Relaxed point defects in ZnCdSn2O6 (R3)

Each is one defect in a periodic cell, named by the atoms that it adds and removes. Nearby atoms may have rearranged, and its site needn't be the most stable one. Unless it was free, the lattice is the bulk crystal's, which may come from another functional.

O in place of one Zn atom (Cd6O37Sn12Zn5, charge +2), loosely relaxed in r2SCAN:
60
Lattice="-2.7001 7.7945 -4.6953 -5.4002 6.2356 4.6953 5.4002 6.2356 4.6953" pbc="T T T"
O -1.742 5.932 -1.353
O -4.488 10.763 -1.252
O -1.628 9.338 -1.164
Zn -0.04 3.142 -0.67
Zn -5.426 12.461 -0.593
Zn -0.028 12.493 -0.631
O -2.115 8.181 -0.463
Sn 0.243 9.454 -0.034
Sn 2.669 14.013 0.056
O -1.262 8.12 0.754
O -0.964 13.657 0.947
O -0.97 4.403 0.975
O 2.107 6.349 0.999
O -5.945 11.048 0.982
O -0.574 10.987 0.985
O 1.534 12.622 0.998
O -3.841 12.701 1.024
O -6.348 13.706 1.028
O -0.619 1.658 1.068
O 1.538 3.301 1.07
O -3.31 6.304 1.113
O 1.805 9.072 1.084
O -3.792 9.098 1.219
Cd -5.35 15.582 1.388
Cd -0.006 6.247 1.524
Cd -2.683 10.909 1.525
Cd 2.779 10.937 1.61
Cd -0.049 15.537 1.565
Sn -0.097 3.158 2.349
Sn -2.844 7.765 2.446
Sn 2.712 7.774 2.434
Sn -5.352 12.485 2.434
Sn 0.013 12.455 2.42
Sn -2.674 17.169 2.405
O 0.838 7.604 3.301
O 0.58 14.149 3.339
O -4.529 17.038 3.305
O 0.723 4.687 3.409
O -1.687 6.327 3.383
O 3.712 6.315 3.438
O -1.956 9.341 3.407
O 1.003 10.988 3.444
O -1.801 12.246 3.378
O -4.586 14.123 3.435
O -4.565 7.634 3.495
O 3.426 9.395 3.458
O -4.373 11.005 3.46
O -1.732 15.715 3.473
Zn -2.615 13.972 4.049
Zn -0.009 9.333 4.071
Sn -0.008 6.219 4.667
Sn -2.715 10.878 4.701
Sn 2.66 10.952 4.713
Sn 0.013 15.556 4.7
O -0.533 7.906 5.679
O 1.579 9.549 5.724
O -0.961 10.561 5.676
O -1.161 14.224 5.713
Cd -0.035 12.447 6.217
O 0.74 10.996 8.127

O in place of one Zn atom (Cd6O37Sn12Zn5, charge -2), loosely relaxed in r2SCAN:
60
Lattice="-2.7001 7.7945 -4.6953 -5.4002 6.2356 4.6953 5.4002 6.2356 4.6953" pbc="T T T"
Sn -2.702 7.804 -4.673
Sn -2.69 10.904 -2.267
O -1.529 9.56 -1.366
O -1.765 5.925 -1.333
O -4.445 10.92 -1.222
Zn 0.029 12.455 -0.681
Zn -5.401 12.59 -0.667
Zn 0.028 3.122 -0.641
Sn -2.692 4.719 -0.012
Sn -0.041 9.301 -0.029
Sn -5.369 9.477 0.043
Sn -2.674 14.022 0.041
O -0.584 1.698 0.987
O -0.934 4.336 1.006
O 2.132 6.354 1.023
O 1.737 9.033 0.996
O -0.648 10.976 0.965
O -5.998 11.09 1.018
O 1.51 12.676 0.984
O -6.349 13.727 1.017
O -3.837 12.723 1.072
O -0.955 13.676 1.078
O -1.039 8.039 1.17
O -3.792 9.082 1.237
O -3.212 6.108 1.344
Cd -0.01 15.598 1.433
Cd 0.007 6.206 1.535
Cd -2.75 10.912 1.519
Cd 2.703 10.916 1.525
Cd -5.393 15.616 1.511
Sn -2.682 7.794 2.359
Sn 2.714 7.808 2.401
Sn -0.024 12.3 2.359
Sn -5.427 12.495 2.445
Sn -2.671 17.185 2.423
O 0.985 14.649 3.311
O 0.784 4.774 3.422
O 3.743 6.333 3.405
O 3.482 9.365 3.449
O 1.039 10.811 3.354
O -4.37 11.035 3.446
O -1.816 12.29 3.388
O -4.612 14.085 3.431
O -1.643 15.72 3.424
O -4.424 16.996 3.447
O -1.618 6.408 3.498
O -4.458 7.619 3.455
O 0.989 7.607 3.486
O -1.94 9.409 3.458
O 0.896 13.279 3.832
Zn -0.007 9.284 4.074
Zn -2.66 14.061 4.066
Sn -2.687 10.92 4.696
O -0.562 7.919 5.738
O -3.83 9.606 5.712
O 1.567 9.579 5.722
O -0.943 10.636 5.729
O -1.151 14.299 5.672
Cd 0.05 12.547 6.14
O 0.744 10.969 8.183

O in place of one Zn atom (Cd6O37Sn12Zn5, charge +1, atomic moments summing to 0.9 μB), loosely relaxed in r2SCAN:
60
Lattice="-2.7001 7.7945 -4.6953 -5.4002 6.2356 4.6953 5.4002 6.2356 4.6953" pbc="T T T"
O -1.72 5.927 -1.33
O -1.63 9.348 -1.156
O -4.474 10.762 -1.246
Zn -0.043 3.139 -0.677
Zn -5.425 12.457 -0.607
Zn -0.031 12.498 -0.631
O -2.116 8.176 -0.474
Sn -5.379 9.314 0.002
Sn 0.241 9.455 -0.032
Sn 2.672 14.011 0.053
O -1.269 8.117 0.753
O -0.972 13.653 0.95
O -0.977 4.404 0.979
O 2.096 6.344 1.004
O -5.947 11.04 0.987
O -0.567 10.975 1.004
O 1.537 12.629 1.001
O -3.839 12.701 1.013
O -6.359 13.712 1.043
O -0.615 1.655 1.069
O 1.536 3.3 1.068
O -3.307 6.301 1.119
O 1.792 9.061 1.09
O -3.793 9.106 1.231
Cd -5.348 15.581 1.38
Cd -0.011 6.252 1.521
Cd -2.678 10.915 1.511
Cd 2.778 10.934 1.579
Cd -0.045 15.536 1.552
Sn -0.101 3.16 2.345
Sn -2.847 7.77 2.443
Sn 2.715 7.772 2.431
Sn -5.345 12.483 2.412
Sn 0.013 12.467 2.423
Sn -2.673 17.165 2.402
O 0.85 7.605 3.312
O -4.525 17.038 3.313
O 0.724 4.684 3.407
O -1.677 6.34 3.377
O 3.718 6.315 3.435
O -1.957 9.341 3.416
O 1.01 10.995 3.439
O -1.804 12.245 3.381
O -4.594 14.121 3.434
O 0.585 14.14 3.352
O -4.558 7.632 3.501
O 3.425 9.398 3.457
O -4.378 11.01 3.462
O -1.73 15.719 3.474
Zn -2.614 13.976 4.044
Zn -0.009 9.338 4.065
Sn -0.007 6.224 4.669
Sn -2.718 10.884 4.703
Sn 2.651 10.946 4.719
O -0.539 7.902 5.686
O 1.568 9.547 5.718
O -0.97 10.564 5.684
O -1.166 14.222 5.712
Cd -0.031 12.448 6.205
O 0.74 10.992 8.129

O in place of one Zn atom (Cd6O37Sn12Zn5, charge -1, atomic moments summing to 0.9 μB), loosely relaxed in r2SCAN:
60
Lattice="-2.7001 7.7945 -4.6953 -5.4002 6.2356 4.6953 5.4002 6.2356 4.6953" pbc="T T T"
Sn -2.694 7.806 -4.652
Sn -2.684 10.911 -2.256
O -1.541 9.535 -1.375
O -1.781 5.947 -1.323
O -4.448 10.882 -1.202
Zn 0.036 12.444 -0.732
Zn 0.041 3.128 -0.626
Zn -5.396 12.581 -0.646
Sn -2.678 4.719 -0.005
Sn -0.044 9.282 -0.039
Sn -2.678 14.017 0.034
Sn -5.386 9.516 0.091
O -0.686 10.957 0.912
O -0.599 1.686 1.018
O -0.94 4.335 1.029
O 1.747 9.035 0.992
O -6.019 11.124 1.037
O 1.506 12.676 1.01
O -6.343 13.74 1.025
O -3.842 12.724 1.071
O -0.955 13.678 1.094
O -3.268 6.188 1.231
O -1.035 8.029 1.168
O -3.781 9.069 1.188
Cd -0.025 15.608 1.339
Cd 0.018 6.211 1.526
Cd -2.773 10.907 1.523
Cd 2.696 10.914 1.547
Cd -5.383 15.629 1.508
Sn -0.048 12.24 2.295
Sn -2.681 7.792 2.353
Sn 2.711 7.812 2.401
Sn -2.659 17.169 2.428
Sn -5.433 12.511 2.463
O 1.026 14.578 3.313
O 0.791 4.781 3.416
O 3.744 6.336 3.424
O -1.942 9.415 3.444
O 1.024 10.845 3.353
O -4.355 11.044 3.44
O -1.755 12.299 3.411
O -4.588 14.086 3.432
O -1.565 15.687 3.398
O -1.631 6.388 3.477
O -4.455 7.624 3.461
O 0.994 7.619 3.5
O 3.486 9.364 3.462
O -4.406 16.985 3.455
O 0.808 13.352 3.845
Zn -0.01 9.292 4.069
Zn -2.644 14.054 4.068
Sn -2.675 10.917 4.699
O -0.548 7.914 5.74
O -3.84 9.607 5.706
O 1.566 9.603 5.72
O -0.946 10.618 5.741
O -3.252 12.591 5.716
O -1.132 14.295 5.671
Cd 0.011 12.518 6.256
O 0.749 10.966 8.186

O in place of one Sn atom (Cd6O37Sn11Zn6, charge +2, atomic moments summing to 3.5 μB), loosely relaxed in r2SCAN:
60
Lattice="-2.7001 7.7945 -4.6953 -5.4002 6.2356 4.6953 5.4002 6.2356 4.6953" pbc="T T T"
Sn -2.715 10.924 -2.281
O -1.757 6.154 -1.276
O -1.704 9.451 -1.267
O -4.534 10.785 -1.321
O 0.882 10.811 -1.333
Zn 0.009 3.172 -0.642
Zn -5.489 12.395 -0.572
Zn -0.028 12.483 -0.621
Zn -2.693 7.809 -0.329
Sn -2.652 4.653 -0.062
Sn 0.036 9.402 -0.058
Sn -2.599 14.034 0.104
Sn 2.642 13.999 0.058
O -1.148 8.107 0.91
O -3.865 12.674 0.902
O -6.341 13.708 0.931
O -0.918 4.368 0.985
O -3.167 6.303 0.957
O 1.978 6.388 1.034
O -3.734 8.989 0.953
O 1.727 9.037 0.999
O -5.972 11.012 1.04
O -0.627 11.021 1.014
O 1.523 12.625 0.996
O -0.587 1.656 1.061
O -0.897 13.713 1.084
Cd -2.731 10.802 1.494
Cd 2.715 10.895 1.496
Cd -5.4 15.583 1.536
Cd 0.013 15.626 1.535
Cd -0.161 6.333 1.561
Sn 2.698 7.786 2.385
Sn 0.016 12.424 2.439
Sn -5.374 12.499 2.399
Sn -2.71 17.188 2.398
O -4.892 7.63 3.309
O -2.477 7.79 3.28
O -4.593 14.134 3.332
O 0.711 4.795 3.408
O 3.698 6.327 3.421
O 0.933 7.608 3.444
O 3.477 9.425 3.373
O 1.061 10.947 3.369
O -4.292 10.981 3.354
O -1.817 12.231 3.385
O -1.688 15.7 3.397
O -1.726 6.634 3.45
O -1.836 8.97 3.452
O 0.814 14.033 3.471
Zn -2.696 14.033 4.029
Zn 0.165 9.33 4.132
Sn -0.046 15.578 4.655
Sn -2.756 11.02 4.794
O -0.941 10.604 5.594
O -1.206 14.185 5.624
O -0.568 7.905 5.732
O -3.84 9.544 5.654
O 1.565 9.599 5.706
Cd 0.147 12.531 6.164
O 0.736 11.009 8.087

O in place of one Sn atom (Cd6O37Sn11Zn6, charge -2), loosely relaxed in r2SCAN:
60
Lattice="-2.7001 7.7945 -4.6953 -5.4002 6.2356 4.6953 5.4002 6.2356 4.6953" pbc="T T T"
O -2.694 7.535 -3.278
O -1.666 9.482 -1.328
O -1.772 6.057 -1.176
O -4.46 10.739 -1.233
Zn -5.422 12.418 -0.754
Zn 0.011 12.492 -0.771
Zn -2.689 7.829 -0.745
Sn 0.009 9.402 -0.139
O -0.413 2.033 0.895
O -3.592 9.078 0.895
O -3.411 6.361 1.042
O -1.11 8.062 0.955
O 1.69 9.021 0.989
O -0.529 11.098 0.955
O -3.987 12.712 1.003
O -5.933 10.89 1.121
O 1.729 12.697 1.073
O -6.709 13.431 1.105
O -1.025 13.734 1.076
O -1.088 4.556 1.187
O 1.772 3.511 1.289
Cd 2.749 10.841 1.426
Cd -2.692 10.97 1.446
Cd 0.055 6.308 1.458
Sn -2.652 7.847 2.29
Sn -2.673 17.032 2.339
Sn -0.009 3.221 2.411
Sn 2.678 7.826 2.353
Sn -0.026 12.484 2.434
Sn -5.41 12.367 2.495
O -1.834 12.287 3.341
O 0.78 14.099 3.338
O 0.826 7.639 3.362
O -1.868 9.477 3.363
O 3.407 9.464 3.406
O 1.053 11.019 3.359
O -4.685 14.034 3.416
O 0.707 4.787 3.5
O -1.771 6.396 3.51
O 3.486 6.441 3.532
O -4.227 7.81 3.488
O -4.357 10.953 3.509
O -1.724 15.57 3.468
O -4.374 17.061 3.506
Zn -5.445 9.289 3.934
Zn 0.037 9.396 4.006
Zn -2.752 13.98 4.008
Sn -0.003 15.525 4.641
Sn -0.063 6.279 4.721
Sn -2.596 10.911 4.734
Sn 2.631 10.937 4.764
Cd -3.107 7.678 5.526
O 1.57 9.364 5.569
O -3.258 12.634 5.617
Cd 3.003 7.633 5.659
O -0.812 7.859 5.742
O -0.829 10.663 5.699
O -1.034 14.191 5.816
Cd 0.011 12.454 6.973
O 0.869 10.715 8.053

O in place of one Sn atom (Cd6O37Sn11Zn6, charge -4), loosely relaxed in r2SCAN:
60
Lattice="-2.7001 7.7945 -4.6953 -5.4002 6.2356 4.6953 5.4002 6.2356 4.6953" pbc="T T T"
Sn -2.725 7.807 -4.552
Sn -2.61 10.912 -2.296
O -4.502 10.807 -1.353
O -1.684 6.037 -1.267
O -1.732 9.507 -1.182
O 0.965 10.845 -1.149
Zn -5.471 12.454 -0.707
Zn 0.001 12.492 -0.581
Zn -2.675 7.978 -0.293
Sn -2.644 4.638 -0.051
Sn 0.021 9.388 -0.083
Sn -2.671 13.923 0.149
O -3.682 6.414 0.405
O -0.833 4.279 0.921
O -1.115 8.182 0.986
O -3.869 8.989 1.031
O 1.729 9.059 1.033
O -5.98 11.095 0.979
O -0.597 11.07 1.041
O -6.303 13.763 1.039
O 1.923 6.343 1.117
O 1.557 12.689 1.097
O -0.923 13.729 1.079
O -0.627 1.632 1.168
O -3.638 12.526 1.239
Cd 2.733 10.917 1.482
Cd -0.035 15.645 1.537
O -2.798 5.951 1.581
Cd -0.334 6.347 1.685
Cd -2.628 10.538 1.706
Sn 2.627 7.769 2.413
Sn -5.317 12.536 2.414
Sn -0.006 12.454 2.477
O 1.093 10.903 3.283
O 0.66 14.165 3.346
O 3.459 9.372 3.406
O -4.559 14.111 3.444
O -1.714 15.774 3.411
O 0.807 4.727 3.45
O 3.65 6.382 3.541
O 0.915 7.6 3.496
O -4.33 11.026 3.466
O -1.559 6.159 3.646
O -4.638 7.639 3.581
O -1.82 9.617 3.618
O -1.736 12.404 3.563
Zn 0.06 9.324 3.999
Zn -5.365 9.408 4.027
Zn -2.689 14.091 4.08
Cd -2.667 7.815 4.68
Sn -0.039 15.637 4.653
Sn -2.683 11.01 4.832
O 1.492 9.59 5.646
O -0.617 7.899 5.745
O -1.248 14.284 5.695
O -3.723 9.52 5.769
O -0.966 10.846 5.926
Cd 0.102 12.72 6.505
Sn -0.102 9.401 7.067
O 0.687 10.962 8.202

O in place of one Sn atom (Cd6O37Sn11Zn6, charge -6), loosely relaxed in r2SCAN:
60
Lattice="-2.7001 7.7945 -4.6953 -5.4002 6.2356 4.6953 5.4002 6.2356 4.6953" pbc="T T T"
O -3.261 9.28 -3.431
Sn -2.602 10.847 -2.341
O -4.512 10.876 -1.371
O -1.588 6.162 -1.237
O -1.74 9.517 -1.097
Zn -5.538 12.658 -0.905
Zn -0.051 12.282 -0.628
Zn -2.606 7.864 -0.24
Sn -2.694 4.742 -0.112
Sn 0.073 9.326 -0.081
Sn -5.383 9.454 -0.093
Sn -2.596 13.932 0.064
O -0.889 4.263 0.905
O -3.035 6.307 0.938
O -3.824 8.973 1.019
O 1.793 9.046 0.991
O -0.526 11.078 1.008
O -6.263 13.739 1.035
O -1.017 8.203 1.09
O -0.933 13.762 1.121
O 2.042 6.357 1.157
O -5.871 10.939 1.179
O -3.588 12.546 1.158
O 1.617 12.748 1.184
Cd 2.765 10.958 1.267
Cd 0.023 15.667 1.443
Cd -0.187 6.317 1.566
Cd -2.588 10.557 1.687
Sn -5.282 12.565 2.341
Sn 0.02 12.518 2.445
Sn 2.93 7.767 2.486
O 3.223 9.688 3.197
O -5.875 7.972 3.326
O -1.622 15.665 3.272
O 0.812 4.662 3.391
O -3.932 6.507 3.359
O -4.506 14.085 3.428
O -4.507 16.934 3.378
O -1.379 6.217 3.476
O 1.134 7.635 3.536
O -4.249 11.135 3.492
O 0.931 11.058 3.476
O -1.736 12.371 3.487
O 0.756 14.104 3.469
O 3.527 6.073 3.565
O -1.785 9.613 3.621
Zn 0.127 9.284 3.924
Zn -5.452 9.688 3.861
O -2.116 18.265 3.857
Zn -2.65 14.074 4.058
Sn 5.335 6.243 4.626
Cd -2.679 7.793 4.607
Sn -2.591 11.026 4.852
O -1.22 14.26 5.514
O -0.595 7.916 5.636
O -3.739 9.505 5.676
O 1.558 9.636 5.701
O -0.875 10.902 5.961
Cd 0.358 12.895 6.189
Sn -0.075 9.343 7.03

O in place of one Sn atom (Cd6O37Sn11Zn6, charge +1, atomic moments summing to 2.7 μB), loosely relaxed in r2SCAN:
60
Lattice="-2.7001 7.7945 -4.6953 -5.4002 6.2356 4.6953 5.4002 6.2356 4.6953" pbc="T T T"
Sn -2.716 10.936 -2.272
O -1.763 6.111 -1.295
O -1.697 9.46 -1.295
O -4.54 10.796 -1.328
Zn 0.016 3.145 -0.613
Zn -5.487 12.412 -0.557
Zn -0.044 12.47 -0.616
Zn -2.692 7.797 -0.327
Sn 0.042 9.394 -0.076
Sn 2.632 14.007 0.032
Sn -2.625 14.047 0.1
O -3.171 6.28 0.931
O -1.117 8.086 0.88
O -3.744 8.979 0.936
O -3.866 12.66 0.903
O -0.596 1.677 1.039
O -0.914 4.354 0.961
O 1.977 6.396 1.011
O 1.746 9.038 0.978
O -5.977 11.002 1.032
O -0.634 11.028 0.983
O 1.528 12.639 1.003
O -6.365 13.68 0.961
O -0.927 13.705 1.079
Cd -2.733 10.767 1.528
Cd 2.712 10.9 1.502
Cd -5.42 15.57 1.463
Cd -0.168 6.317 1.563
Cd 0.007 15.599 1.554
Sn 2.69 7.774 2.387
Sn 0.008 12.424 2.431
Sn -5.374 12.477 2.405
Sn -2.714 17.194 2.391
O -2.352 7.849 3.035
O 1.053 10.934 3.344
O -4.592 14.126 3.314
O 0.681 4.817 3.4
O 3.645 6.299 3.433
O 0.906 7.615 3.429
O -4.757 7.656 3.446
O 3.477 9.406 3.366
O -4.294 10.973 3.373
O -1.823 12.217 3.374
O 0.788 14.061 3.414
O -1.692 15.703 3.399
O -4.512 17.042 3.36
O -1.759 6.644 3.544
O -1.857 9.041 3.581
Zn -2.703 14.03 4.042
Zn 0.126 9.335 4.116
Sn 2.735 10.866 4.628
Sn -0.05 15.576 4.654
Sn -2.735 11.007 4.803
O -0.912 10.658 5.621
O -1.198 14.171 5.631
O -3.826 9.582 5.72
O 1.562 9.566 5.689
O -0.57 7.909 5.754
Cd 0.209 12.618 6.288
O 0.742 11.006 8.086

O in place of one Sn atom (Cd6O37Sn11Zn6, charge -1, atomic moments summing to 0.9 μB), loosely relaxed in r2SCAN:
60
Lattice="-2.7001 7.7945 -4.6953 -5.4002 6.2356 4.6953 5.4002 6.2356 4.6953" pbc="T T T"
O -2.664 7.587 -3.135
Sn -2.691 10.964 -2.263
O -1.677 9.463 -1.301
O -4.463 10.711 -1.268
O -1.755 6.058 -1.192
O 1.026 10.839 -1.174
Zn -5.397 12.394 -0.793
Zn -0.019 12.495 -0.797
Zn -2.702 7.805 -0.645
Sn 0.012 9.395 -0.128
O -0.45 1.914 0.908
O -3.613 9.084 0.929
O -3.366 6.36 1.029
O -1.109 8.051 0.964
O 1.704 9.023 0.975
O -0.51 11.12 0.951
O -3.997 12.712 0.98
O -1.027 4.419 1.089
O -5.966 10.939 1.084
O 1.802 12.85 1.09
O -6.753 13.527 1.117
O -1.03 13.718 1.073
O 1.725 3.474 1.257
Cd 2.714 10.868 1.389
Cd -2.682 10.972 1.445
Cd 0.015 6.26 1.474
Sn -2.649 7.856 2.315
Sn -2.675 17.054 2.349
Sn 2.67 7.813 2.35
Sn -5.393 12.363 2.489
Sn -0.058 12.498 2.456
O 1.073 11.031 3.311
O -1.859 12.291 3.347
O 0.832 7.64 3.367
O 3.419 9.444 3.408
O -1.863 9.479 3.375
O -4.689 14.054 3.38
O 0.776 14.094 3.356
O 0.691 4.778 3.478
O -1.741 6.369 3.466
O 3.484 6.429 3.531
O -4.211 7.797 3.538
O -4.348 10.937 3.482
O -1.719 15.576 3.453
Zn -5.439 9.281 3.94
Zn 0.04 9.402 4.006
Zn -2.765 13.993 4.013
Sn -0.056 6.274 4.711
Sn -2.614 10.913 4.739
Sn 2.643 10.933 4.726
Sn -0.017 15.528 4.651
Cd -2.994 7.692 5.535
O 1.553 9.406 5.56
O -3.294 12.625 5.618
Cd 2.903 7.669 5.683
O -0.773 7.865 5.734
O -0.847 10.666 5.703
O -1.034 14.188 5.824
Cd 0.019 12.463 6.967
O 0.88 10.735 8.059

O in place of one Sn atom (Cd6O37Sn11Zn6, charge -3, atomic moments summing to 0.9 μB), loosely relaxed in r2SCAN:
60
Lattice="-2.7001 7.7945 -4.6953 -5.4002 6.2356 4.6953 5.4002 6.2356 4.6953" pbc="T T T"
Sn -2.724 7.809 -4.547
Sn -2.619 10.925 -2.299
O -1.727 6.077 -1.258
O -4.502 10.804 -1.347
O -1.724 9.508 -1.206
O 0.966 10.837 -1.143
Zn -5.459 12.447 -0.657
Zn 0.002 12.486 -0.584
Zn -2.689 7.987 -0.406
Sn -2.605 4.605 -0.096
Sn 0.014 9.375 -0.081
Sn -2.673 13.928 0.144
O -3.641 6.465 0.535
O -0.848 4.317 0.925
O -1.157 8.12 0.917
O -3.835 8.971 0.992
O -5.98 11.075 1.007
O -6.303 13.753 1.04
O 1.942 6.341 1.114
O 1.703 9.063 1.057
O -0.59 11.047 1.057
O 1.552 12.69 1.096
O -0.924 13.731 1.082
O -0.633 1.649 1.156
O -3.658 12.524 1.213
Cd 2.721 10.917 1.451
Cd -0.037 15.646 1.542
O -2.862 5.956 1.622
Cd -0.279 6.363 1.692
Cd -2.636 10.549 1.703
Sn 2.619 7.775 2.412
Sn -5.323 12.54 2.422
Sn -2.794 17.188 2.387
Sn -0.013 12.458 2.468
O 3.491 9.37 3.376
O 1.094 10.96 3.36
O -4.552 14.109 3.445
O 0.717 14.131 3.379
O -1.698 15.758 3.404
O 0.809 4.73 3.452
O 3.645 6.385 3.54
O 0.909 7.616 3.495
O -4.342 11.028 3.461
O -1.564 6.162 3.625
O -4.628 7.617 3.564
O -1.825 9.609 3.605
O -1.737 12.4 3.554
Zn 0.055 9.34 4.034
Zn -5.337 9.388 4.021
Zn -2.685 14.083 4.069
Cd -2.665 7.814 4.696
Sn -0.037 15.636 4.655
Sn -2.684 11.003 4.82
O -0.596 7.914 5.733
O 1.531 9.628 5.669
O -1.254 14.291 5.684
O -3.743 9.525 5.753
O -0.959 10.819 5.91
Cd -0.002 12.697 6.527
O 0.695 10.955 8.208

O in place of one Sn atom (Cd6O37Sn11Zn6, charge -5, atomic moments summing to 0.9 μB), loosely relaxed in r2SCAN:
60
Lattice="-2.7001 7.7945 -4.6953 -5.4002 6.2356 4.6953 5.4002 6.2356 4.6953" pbc="T T T"
O -3.259 9.313 -3.464
Sn -2.604 10.856 -2.298
O -4.505 10.829 -1.373
O -1.642 6.069 -1.318
O 0.921 10.758 -1.283
O -1.726 9.48 -1.139
Zn -5.508 12.588 -0.815
Zn 0.061 3.456 -0.657
Zn 0.018 12.384 -0.614
Zn -2.621 7.832 -0.241
Sn -5.396 9.42 -0.084
Sn 0.059 9.358 -0.091
Sn -2.616 13.907 0.075
O -0.9 4.277 0.949
O -3.05 6.247 0.932
O -1.038 8.195 1.045
O -3.825 8.944 0.991
O 1.775 9.09 1.011
O -0.564 11.071 1.006
O -6.279 13.716 1.019
O 1.969 6.347 1.114
O -5.891 10.979 1.097
O 1.567 12.722 1.065
O -0.925 13.764 1.099
O -3.593 12.526 1.176
Cd 2.779 10.978 1.362
Cd 0.023 15.663 1.458
Cd -0.264 6.325 1.622
Cd -2.602 10.515 1.697
Sn 2.766 7.764 2.393
Sn 0.016 12.492 2.422
Sn -5.282 12.554 2.352
O -5.572 8.024 3.294
O 3.315 9.492 3.317
O -1.635 15.695 3.306
O 0.841 4.671 3.414
O -3.93 6.761 3.377
O 1.011 11.009 3.375
O -4.522 14.104 3.42
O -1.459 6.161 3.532
O 3.562 6.242 3.531
O 1.009 7.598 3.476
O -4.235 11.152 3.476
O -1.717 12.38 3.495
O 0.752 14.067 3.454
O -1.792 9.604 3.643
O -2.051 18.416 3.728
Zn 0.112 9.288 3.915
Zn -2.652 14.079 4.005
Sn 5.364 6.263 4.648
Sn 2.72 10.911 4.581
Cd -2.628 7.814 4.777
Sn -2.593 11.042 4.839
O -1.25 14.239 5.546
O 1.517 9.594 5.649
O -0.585 7.88 5.691
O -3.766 9.539 5.681
O -0.892 10.91 5.958
Cd 0.341 12.846 6.151
Sn -0.069 9.358 7.03

Cd in place of one O atom (Cd7O35Sn12Zn6, charge +2), loosely relaxed in r2SCAN:
60
Lattice="-2.7001 7.7945 -4.6953 -5.4002 6.2356 4.6953 5.4002 6.2356 4.6953" pbc="T T T"
Sn -2.666 11.079 -1.938
O -1.771 6.028 -1.243
O -1.737 9.446 -1.203
O 0.918 10.727 -1.229
O -4.525 10.796 -1.199
Zn -2.67 7.72 -0.626
Zn 0.043 12.44 -0.566
Zn -5.372 12.553 -0.631
Sn 0.007 9.351 0.048
Sn -2.708 4.666 0.058
Sn -2.689 14.086 0.097
Cd -0.362 2.439 0.277
O 2.101 6.345 0.997
O -3.303 6.368 1.008
O -1.184 8.012 1.006
O 1.755 8.977 1.022
O 1.518 12.604 1.047
O -3.86 12.664 1.019
O -6.362 13.64 1.007
O -0.607 11.006 1.051
O -0.955 13.721 1.108
O 1.526 3.359 1.23
O -1.04 4.374 1.234
O -3.798 9.079 1.167
O -5.982 10.847 1.201
Cd -0.003 6.255 1.512
Cd 0.105 15.551 1.504
Cd -2.685 10.921 1.601
Cd 2.67 10.869 1.559
Cd -5.452 15.559 1.575
Sn 2.658 7.738 2.436
Sn -2.661 7.77 2.432
Sn -5.4 12.471 2.438
Sn -2.71 17.105 2.424
Sn -0.02 12.444 2.463
Zn -5.334 9.406 2.573
O 3.73 6.244 3.359
O -1.626 6.341 3.443
O -4.475 7.597 3.381
O -4.694 14.105 3.425
O 0.814 14.106 3.393
O -1.7 15.606 3.417
O 0.839 4.883 3.533
O 0.902 7.661 3.46
O -1.977 9.407 3.459
O 3.485 9.373 3.458
O -4.388 10.985 3.455
O 1.039 10.994 3.457
O -1.778 12.3 3.499
Zn -0.018 9.367 4.092
Zn -2.769 13.986 4.058
Sn -0.03 15.556 4.583
Sn -2.726 20.097 4.684
Sn -2.739 10.861 4.758
O 1.571 9.512 5.741
O -0.97 10.549 5.73
O -0.651 7.909 5.755
O -1.047 14.319 5.885
Cd -0.019 12.421 6.17
O 0.789 10.887 8.152

Cd in place of one O atom (Cd7O35Sn12Zn6, charge +4), loosely relaxed in r2SCAN:
60
Lattice="-2.7001 7.7945 -4.6953 -5.4002 6.2356 4.6953 5.4002 6.2356 4.6953" pbc="T T T"
Cd -2.796 7.978 -2.402
O -4.444 10.622 -1.39
O -1.726 9.539 -1.297
O 0.915 10.792 -1.255
O -1.782 6.165 -1.219
Zn -5.261 12.383 -0.675
Zn 0.005 12.495 -0.635
Zn -2.674 7.7 -0.026
Sn 0.019 9.388 0.014
O 1.421 3.266 0.99
O -0.969 4.281 1.009
O 2.054 6.363 1.019
O 1.742 9.042 0.999
O -5.984 11.089 0.98
O -0.625 11.072 0.962
O -3.845 12.67 0.965
O 1.627 12.763 0.964
O -6.479 13.783 0.98
O -0.905 13.757 1.028
O -1.15 8.129 1.145
O -3.733 8.991 1.128
O -3.271 6.26 1.196
Cd -0.055 6.297 1.503
Cd 2.701 10.89 1.505
Cd -5.381 15.634 1.503
Cd -2.719 10.876 1.58
Cd -0.092 15.646 1.589
Sn 2.668 7.804 2.407
Sn -0.094 12.443 2.391
Sn -5.362 12.496 2.394
Sn -2.728 17.099 2.376
Sn 0.063 3.349 2.52
Sn -2.729 7.807 2.625
O 0.818 4.9 3.43
O 3.69 6.342 3.418
O 0.897 7.667 3.415
O 3.462 9.428 3.425
O -4.361 11.053 3.41
O 1.015 11.067 3.418
O -4.698 14.152 3.382
O -1.656 15.669 3.412
O -1.662 6.31 3.458
O -4.559 7.727 3.541
O -1.975 9.455 3.499
O -1.801 12.325 3.476
O 0.739 14.022 3.489
Zn -0.002 9.365 4.02
Zn -5.418 9.494 3.962
Zn -2.738 14.05 4.066
Sn 0.025 6.29 4.733
Sn 2.68 10.883 4.703
Sn -0.041 15.595 4.746
Sn -2.75 10.929 4.757
O 1.495 9.539 5.619
O -0.613 7.901 5.717
Cd -0.028 12.466 5.715
O -1.167 14.258 5.743
O -1.023 10.59 5.773
O 0.963 10.821 7.978
Sn 0.071 12.26 8.938
